Relaxed structures: I41/amd Sn(101) on Pnma PdGe(111)

5 cells of Sn(101) on 2 of PdGe(111), with [10-1] along [1-10]; the film is strained by +1.8% and −4.5% in the plane and +2.1% along its normal. The learned potential PET-MAD placed the film on the substrate, for up to three pairs of terminations. DFT then relaxed up to 6 Å on each side of the interface, with the rest of the substrate held and the rest of the film rigid, and the same atoms of each slab alone.

The interface (Ge40Pd40Sn50), relaxed in r2SCAN+rVV10:
130
Lattice="6.7545 0 0 3.0891 13.9608 0 0 0 40.32" pbc="T T F"
Ge 4.109 2.55 7.09
Ge 2.276 9.53 7.09
Ge 2.284 5.892 7.263
Ge 7.206 12.873 7.263
Pd 5.858 0.725 7.424
Ge 6.405 6.793 7.361
Pd 4.025 7.706 7.424
Ge 4.573 13.774 7.361
Ge 6.736 3.201 7.725
Pd 4.837 4.901 7.669
Ge 4.903 10.182 7.725
Pd 3.004 11.881 7.669
Pd 2.326 3.682 8.56
Pd 7.247 10.662 8.56
Pd 3.274 0.93 8.909
Pd 8.196 7.91 8.909
Ge 5.751 1.35 9.743
Ge 3.918 8.331 9.743
Ge 4.182 4.626 10.04
Ge 1.458 5.665 10.027
Pd 5.753 6.567 9.954
Ge 9.104 11.606 10.04
Ge 6.38 12.646 10.027
Pd 3.92 13.547 9.954
Pd 6.636 3.753 10.314
Pd 4.803 10.734 10.314
Ge 1.711 2.023 10.446
Ge 6.633 9.003 10.446
Pd 4.153 2.427 11.332
Pd 2.321 9.407 11.332
Pd 3.268 6.602 11.595
Pd 8.19 13.582 11.595
Ge 0.806 0.04 12.414
Ge 5.728 7.021 12.414
Pd 7.571 5.291 12.626
Pd 5.738 12.271 12.626
Ge 6.001 3.362 12.768
Ge 3.267 4.392 12.824
Ge 4.168 10.342 12.768
Ge 8.188 11.372 12.824
Pd 1.696 2.462 12.966
Pd 6.618 9.443 12.966
Ge 3.54 0.733 13.178
Ge 1.707 7.713 13.178
Pd 5.99 1.145 14.002
Pd 4.157 8.126 14.002
Pd 5.106 5.323 14.28
Pd 3.296 12.295 14.291
Ge 7.582 5.751 15.097
Ge 5.753 12.704 15.112
Pd 2.661 3.995 15.338
Pd 7.601 10.982 15.33
Ge 1.101 2.052 15.481
Ge 5.075 3.097 15.514
Ge 6.01 9.069 15.469
Ge 3.281 10.072 15.538
Pd 3.544 1.143 15.7
Pd 8.444 8.136 15.695
Ge 3.537 6.423 15.91
Ge 8.5 13.397 15.869
Pd 5.969 6.852 16.643
Pd 4.219 13.799 16.731
Pd 6.946 4.063 16.911
Pd 5.161 11.022 16.991
Ge 7.597 11.493 17.845
Ge 2.635 4.499 17.875
Pd 4.523 2.77 18.004
Pd 2.646 9.674 17.991
Ge 6.977 1.851 18.186
Ge 5.077 8.8 18.237
Ge 2.971 0.796 18.272
Ge 7.769 7.718 18.263
Pd 8.475 13.927 18.324
Ge 5.328 5.137 18.45
Pd 3.485 6.914 18.419
Ge 3.511 12.084 18.52
Pd 7.728 5.511 19.483
Pd 5.998 12.583 19.479
Pd 2.114 2.743 19.608
Pd 6.915 9.796 19.569
Sn 2.534 8.936 20.668
Sn 5.289 6.256 20.9
Sn 5.813 0.502 20.953
Sn 6.95 3.453 21.243
Sn 3.886 11.782 21.204
Sn 2.137 0.592 21.334
Sn 3.984 3.549 21.347
Sn 7.582 11.624 21.532
Sn 5.44 9.076 21.7
Sn 1.716 6.395 21.967
Sn 4.28 0.65 23.55
Sn 4.135 6.187 23.812
Sn 7.502 8.933 23.871
Sn 0.934 3.364 24.004
Sn 4.227 11.826 24.068
Sn 3.767 3.361 24.573
Sn 7.054 11.84 24.551
Sn 3.593 9.004 24.723
Sn 0.277 0.598 24.818
Sn 6.966 6.125 24.801
Sn 2.746 0.59 26.62
Sn 6.066 3.382 26.62
Sn 2.631 6.174 26.62
Sn 5.951 8.966 26.62
Sn 9.27 11.758 26.62
Sn 5.591 0.581 27.599
Sn 2.156 3.373 27.599
Sn 5.476 6.166 27.599
Sn 2.041 8.958 27.599
Sn 5.361 11.75 27.599
Sn 1.193 0.626 29.442
Sn 4.513 3.418 29.442
Sn 7.833 6.211 29.442
Sn 4.398 9.003 29.442
Sn 7.717 11.795 29.442
Sn 4.03 0.617 30.514
Sn 7.35 3.409 30.514
Sn 3.915 6.201 30.514
Sn 7.235 8.993 30.514
Sn 3.8 11.786 30.514
Sn 6.577 0.635 32.263
Sn 3.142 3.428 32.263
Sn 6.462 6.22 32.263
Sn 3.027 9.012 32.263
Sn 6.346 11.804 32.263
Sn 2.616 0.624 33.255
Sn 5.935 3.417 33.255
Sn 2.5 6.209 33.255
Sn 5.82 9.001 33.255
Sn 9.14 11.793 33.255

The strained slab of I41/amd Sn(101) alone (Sn50), relaxed in r2SCAN+rVV10:
50
Lattice="6.7545 0 0 3.0891 13.9608 0 0 0 25.6" pbc="T T F"
Sn 5.71 0.631 6.573
Sn 2.273 3.422 6.572
Sn 5.592 6.215 6.576
Sn 2.157 9.008 6.575
Sn 5.477 11.8 6.575
Sn 1.765 0.618 7.615
Sn 5.083 3.409 7.615
Sn 1.65 6.201 7.614
Sn 4.968 8.994 7.615
Sn 8.289 11.787 7.614
Sn 4.309 0.633 9.324
Sn 0.874 3.426 9.323
Sn 4.192 6.217 9.327
Sn 7.512 9.01 9.325
Sn 4.077 11.803 9.326
Sn 0.384 0.624 10.457
Sn 3.703 3.414 10.457
Sn 7.024 6.207 10.457
Sn 3.589 9 10.457
Sn 6.909 11.792 10.457
Sn 2.744 0.648 12.316
Sn 6.063 3.441 12.316
Sn 2.628 6.233 12.316
Sn 5.948 9.025 12.316
Sn 9.268 11.817 12.316
Sn 5.589 0.64 13.295
Sn 2.154 3.432 13.295
Sn 5.473 6.224 13.295
Sn 2.039 9.016 13.295
Sn 5.358 11.809 13.295
Sn 1.191 0.685 15.138
Sn 4.51 3.477 15.138
Sn 7.83 6.269 15.138
Sn 4.395 9.061 15.138
Sn 7.715 11.854 15.138
Sn 4.028 0.675 16.21
Sn 7.347 3.468 16.21
Sn 3.912 6.26 16.21
Sn 7.232 9.052 16.21
Sn 3.797 11.844 16.21
Sn 6.574 0.694 17.959
Sn 3.14 3.486 17.959
Sn 6.459 6.278 17.959
Sn 3.024 9.07 17.959
Sn 6.344 11.863 17.959
Sn 2.613 0.683 18.951
Sn 5.933 3.475 18.951
Sn 2.498 6.267 18.951
Sn 5.817 9.059 18.951
Sn 9.137 11.852 18.951

The interface (Ge40Pd40Sn50), relaxed in r2SCAN+rVV10:
130
Lattice="6.7545 0 0 3.0891 13.9608 0 0 0 40.32" pbc="T T F"
Pd 3.42 0.651 6.941
Pd 8.342 7.631 6.941
Ge 5.806 1.217 7.22
Ge 3.974 8.197 7.22
Ge 1.536 5.316 7.518
Ge 6.458 12.297 7.518
Ge 4.082 4.598 7.557
Pd 5.788 6.42 7.649
Ge 9.004 11.578 7.557
Pd 3.955 13.401 7.649
Pd 6.574 3.592 7.865
Pd 4.741 10.573 7.865
Ge 1.679 1.942 8.031
Ge 6.6 8.922 8.031
Pd 4.178 2.433 8.929
Pd 2.345 9.413 8.929
Pd 3.29 6.622 9.205
Pd 8.212 13.602 9.205
Ge 0.798 0.045 9.988
Ge 5.72 7.026 9.988
Pd 7.577 5.29 10.166
Pd 5.744 12.271 10.166
Ge 6.028 3.355 10.317
Ge 3.268 4.388 10.324
Ge 4.195 10.335 10.317
Ge 8.19 11.368 10.324
Pd 1.702 2.452 10.562
Pd 6.624 9.432 10.562
Ge 3.535 0.717 10.733
Ge 8.457 7.697 10.733
Pd 5.986 1.149 11.588
Pd 4.154 8.129 11.588
Pd 5.11 5.316 11.852
Pd 3.278 12.296 11.852
Ge 7.56 5.728 12.675
Ge 5.728 12.709 12.675
Pd 2.649 3.999 12.888
Pd 7.571 10.979 12.888
Ge 1.079 2.069 13.03
Ge 6.001 9.05 13.03
Ge 5.099 3.099 13.086
Ge 3.267 10.08 13.086
Pd 3.529 1.17 13.228
Pd 8.451 8.15 13.228
Ge 3.54 6.421 13.44
Ge 8.461 13.401 13.44
Pd 5.995 6.852 14.267
Pd 4.167 13.812 14.282
Pd 6.947 4.034 14.549
Pd 5.132 11.006 14.55
Ge 2.659 4.466 15.375
Ge 7.569 11.413 15.406
Pd 4.487 2.706 15.563
Pd 2.66 9.685 15.554
Ge 2.916 0.77 15.783
Ge 6.92 1.818 15.786
Ge 7.836 7.776 15.77
Pd 3.549 6.873 15.948
Ge 5.116 8.81 15.852
Pd 8.449 13.836 15.92
Ge 5.387 5.158 16.12
Ge 3.556 12.076 16.129
Pd 7.854 5.552 16.966
Pd 6.022 12.523 17.024
Pd 2.028 2.78 17.222
Pd 6.988 9.72 17.298
Ge 4.494 3.288 18.037
Ge 2.705 10.055 18.125
Pd 6.271 1.475 18.253
Pd 4.564 8.439 18.322
Ge 7.939 13.386 18.427
Ge 1.93 0.57 18.509
Ge 2.85 6.646 18.477
Pd 5.384 5.669 18.573
Pd 3.565 12.564 18.56
Ge 7.027 7.539 18.696
Ge 7.18 3.867 18.806
Ge 5.433 10.807 19.031
Pd 2.933 4.346 19.651
Pd 7.917 11.232 19.671
Sn 3.935 1.455 20.194
Sn 4.409 6.391 21.001
Sn 7.604 8.966 21.08
Sn 3.527 11.734 21.142
Sn 0.856 3.278 21.394
Sn 7.354 12.72 21.858
Sn 4.797 9.183 22.047
Sn 1.498 0.44 22.111
Sn 4.703 3.58 22.087
Sn 1.545 6.142 22.062
Sn 2.306 9.058 23.841
Sn 5.802 0.487 23.856
Sn 5.793 6.1 23.912
Sn 2.463 3.396 24.037
Sn 5.688 11.629 24.055
Sn 2.921 6.281 24.848
Sn 2.989 0.581 24.905
Sn 6.373 3.31 25.004
Sn 6.283 8.856 24.979
Sn 2.854 11.774 24.958
Sn 0.659 0.557 26.792
Sn 3.979 3.349 26.792
Sn 7.298 6.141 26.792
Sn 3.863 8.933 26.792
Sn 7.183 11.725 26.792
Sn 4.569 0.565 27.771
Sn 1.134 3.357 27.771
Sn 4.453 6.15 27.771
Sn 7.773 8.942 27.771
Sn 4.338 11.734 27.771
Sn 2.212 0.52 29.614
Sn 5.532 3.312 29.614
Sn 2.097 6.105 29.614
Sn 5.417 8.897 29.614
Sn 8.736 11.689 29.614
Sn 6.13 0.53 30.686
Sn 2.695 3.322 30.686
Sn 6.015 6.114 30.686
Sn 2.58 8.906 30.686
Sn 5.899 11.698 30.686
Sn 3.583 0.511 32.435
Sn 6.902 3.303 32.435
Sn 3.468 6.095 32.435
Sn 6.787 8.887 32.435
Sn 3.352 11.68 32.435
Sn 0.79 0.522 33.428
Sn 4.109 3.314 33.428
Sn 7.429 6.106 33.428
Sn 3.994 8.899 33.428
Sn 7.314 11.691 33.428

The interface (Ge40Pd40Sn50), relaxed in r2SCAN+rVV10:
130
Lattice="6.7545 0 0 3.0891 13.9608 0 0 0 40.32" pbc="T T F"
Pd 2.37 3.693 6.871
Pd 7.292 10.674 6.871
Pd 3.413 0.865 7.214
Pd 8.335 7.846 7.214
Ge 5.782 1.365 7.58
Ge 3.95 8.345 7.58
Ge 4.252 4.627 8.007
Ge 1.375 5.603 8.025
Pd 5.761 6.575 8.034
Ge 9.174 11.607 8.007
Ge 6.296 12.583 8.025
Pd 3.929 13.556 8.034
Pd 6.551 3.686 8.335
Pd 4.719 10.667 8.335
Ge 1.666 1.998 8.471
Ge 6.588 8.978 8.471
Pd 4.227 2.427 9.409
Pd 2.394 9.408 9.409
Pd 3.265 6.621 9.527
Pd 8.187 13.601 9.527
Ge 0.788 0.031 10.431
Ge 5.709 7.012 10.431
Pd 7.592 5.311 10.612
Pd 5.759 12.292 10.612
Ge 3.28 4.42 10.748
Ge 8.202 11.4 10.748
Ge 6.046 3.372 10.784
Ge 4.213 10.352 10.784
Pd 1.718 2.466 10.969
Pd 6.639 9.446 10.969
Ge 3.546 0.717 11.155
Ge 1.713 7.698 11.155
Pd 5.99 1.145 11.986
Pd 4.157 8.126 11.986
Pd 5.11 5.316 12.285
Pd 3.278 12.296 12.285
Ge 7.56 5.728 13.109
Ge 5.728 12.709 13.109
Pd 2.649 3.999 13.321
Pd 7.571 10.979 13.321
Ge 1.079 2.069 13.463
Ge 5.099 3.099 13.519
Ge 6.001 9.05 13.463
Ge 3.267 10.08 13.519
Pd 3.529 1.17 13.661
Pd 8.451 8.15 13.661
Ge 3.54 6.421 13.874
Ge 8.461 13.401 13.874
Pd 5.991 6.837 14.687
Pd 4.164 13.818 14.7
Pd 6.961 4.032 14.987
Pd 5.106 11.007 14.956
Ge 2.654 4.449 15.847
Ge 7.577 11.445 15.806
Pd 4.507 2.727 16.041
Pd 2.658 9.677 16.016
Ge 2.93 0.799 16.181
Ge 6.953 1.823 16.219
Ge 7.837 7.742 16.217
Ge 5.07 8.794 16.229
Pd 3.534 6.872 16.368
Pd 8.457 13.859 16.366
Ge 5.405 5.145 16.546
Ge 3.526 12.105 16.544
Pd 5.953 12.534 17.338
Pd 7.929 5.558 17.508
Pd 6.919 9.773 17.608
Pd 2.061 2.735 17.683
Pd 6.283 1.455 18.647
Ge 4.497 3.247 18.602
Ge 2.506 10.248 18.563
Pd 4.477 8.49 18.731
Pd 5.455 5.685 18.941
Ge 7.735 13.517 18.923
Ge 2.042 0.52 19.024
Ge 3.082 6.342 18.987
Ge 7.032 7.639 19.005
Pd 3.389 12.609 18.981
Ge 5.302 10.887 19.176
Ge 7.194 3.799 19.335
Sn 2.822 3.394 20.841
Sn 2.444 8.554 20.816
Sn 6.237 0.684 21.264
Sn 6.12 6.156 21.503
Sn 9.196 11.626 21.479
Sn 6.29 11.77 21.527
Sn 2.336 0.69 21.97
Sn 5.335 8.932 22.146
Sn 2.19 5.914 22.23
Sn 5.544 3.383 22.328
Sn 4.334 11.762 23.89
Sn 4.615 0.464 23.97
Sn 7.786 8.975 23.994
Sn 1.214 3.372 24.055
Sn 4.474 6.162 24.147
Sn 3.889 9.009 24.932
Sn 0.704 0.539 25.02
Sn 4.056 3.254 24.991
Sn 7.317 6.206 25.096
Sn 7.155 11.701 25.1
Sn 3.084 0.56 26.873
Sn 6.403 3.352 26.873
Sn 2.968 6.144 26.873
Sn 6.288 8.937 26.873
Sn 2.853 11.729 26.873
Sn 5.929 0.551 27.852
Sn 2.494 3.344 27.852
Sn 5.813 6.136 27.852
Sn 2.378 8.928 27.852
Sn 5.698 11.72 27.852
Sn 1.53 0.597 29.695
Sn 4.85 3.389 29.695
Sn 1.415 6.181 29.695
Sn 4.735 8.973 29.695
Sn 8.055 11.765 29.695
Sn 4.367 0.587 30.767
Sn 0.932 3.379 30.767
Sn 4.252 6.171 30.767
Sn 7.572 8.964 30.767
Sn 4.137 11.756 30.767
Sn 0.16 0.606 32.516
Sn 3.479 3.398 32.516
Sn 6.799 6.19 32.516
Sn 3.364 8.982 32.516
Sn 6.684 11.774 32.516
Sn 2.953 0.595 33.508
Sn 6.272 3.387 33.508
Sn 2.838 6.179 33.508
Sn 6.157 8.971 33.508
Sn 2.722 11.763 33.508
